Relaxed structures: K3In2Br5

In K3In2Br5, every Br atom was replaced by Cl or I. Each began in the structure of K3In2Br5, and the atoms and the lattice relaxed within its symmetry.

K3In2Br5 (I4/mmm), relaxed in mBEEF (VASP):
{"group": "I4/mmm", "cell": {"a": 4.734, "c": 33.413}, "sites": [["Br", "2b", 0, 0, 0.5], ["Br", "4e", 0, 0, 0.0997], ["Br", "4e", 0, 0, 0.2989], ["In", "4e", 0, 0, 0.3998], ["K", "2a", 0, 0, 0], ["K", "4e", 0, 0, 0.1995]]}

K3In2Cl5 (I4/mmm), relaxed in PBEsol (our DFT code):
{"group": "I4/mmm", "cell": {"a": 4.421, "c": 31.247}, "sites": [["Cl", "2b", 0, 0, 0.5], ["Cl", "4e", 0, 0, 0.0996], ["Cl", "4e", 0, 0, 0.2994], ["In", "4e", 0, 0, 0.4001], ["K", "2a", 0, 0, 0], ["K", "4e", 0, 0, 0.1991]]}

K3In2Cl5 (I4/mmm), relaxed in mBEEF (VASP):
{"group": "I4/mmm", "cell": {"a": 4.525, "c": 32.052}, "sites": [["Cl", "2b", 0, 0, 0.5], ["Cl", "4e", 0, 0, 0.0995], ["Cl", "4e", 0, 0, 0.2985], ["In", "4e", 0, 0, 0.4], ["K", "2a", 0, 0, 0], ["K", "4e", 0, 0, 0.1996]]}

K3In2I5 (I4/mmm), relaxed in PBEsol (our DFT code):
{"group": "I4/mmm", "cell": {"a": 4.888, "c": 34.669}, "sites": [["I", "2b", 0, 0, 0.5], ["I", "4e", 0, 0, 0.0996], ["I", "4e", 0, 0, 0.3012], ["In", "4e", 0, 0, 0.4009], ["K", "2a", 0, 0, 0], ["K", "4e", 0, 0, 0.1995]]}

K3In2I5 (I4/mmm), relaxed in mBEEF (VASP):
{"group": "I4/mmm", "cell": {"a": 5.036, "c": 35.769}, "sites": [["I", "2b", 0, 0, 0.5], ["I", "4e", 0, 0, 0.0999], ["I", "4e", 0, 0, 0.2997], ["In", "4e", 0, 0, 0.3998], ["K", "2a", 0, 0, 0], ["K", "4e", 0, 0, 0.1994]]}

K3In2Cl5 (I4/mmm), held on the lattice of K3In2Br5, relaxed in r2SCAN (our DFT code):
{"group": "I4/mmm", "cell": {"a": 4.676, "c": 33.084}, "sites": [["Cl", "2b", 0, 0, 0.5], ["Cl", "4e", 0, 0, 0.0996], ["Cl", "4e", 0, 0, 0.2995], ["In", "4e", 0, 0, 0.4001], ["K", "2a", 0, 0, 0], ["K", "4e", 0, 0, 0.1993]]}

K3In2Cl5 (I4/mmm), held on the lattice of K3In2Br5, relaxed in PBEsol (our DFT code):
{"group": "I4/mmm", "cell": {"a": 4.609, "c": 32.623}, "sites": [["Cl", "2b", 0, 0, 0.5], ["Cl", "4e", 0, 0, 0.0995], ["Cl", "4e", 0, 0, 0.3006], ["In", "4e", 0, 0, 0.4005], ["K", "2a", 0, 0, 0], ["K", "4e", 0, 0, 0.1986]]}

K3In2Cl5 (I4/mmm), held on the lattice of K3In2Br5, relaxed in mBEEF (VASP):
{"group": "I4/mmm", "cell": {"a": 4.735, "c": 33.483}, "sites": [["Cl", "2b", 0, 0, 0.5], ["Cl", "4e", 0, 0, 0.1006], ["Cl", "4e", 0, 0, 0.2983], ["In", "4e", 0, 0, 0.3988], ["K", "2a", 0, 0, 0], ["K", "4e", 0, 0, 0.2003]]}
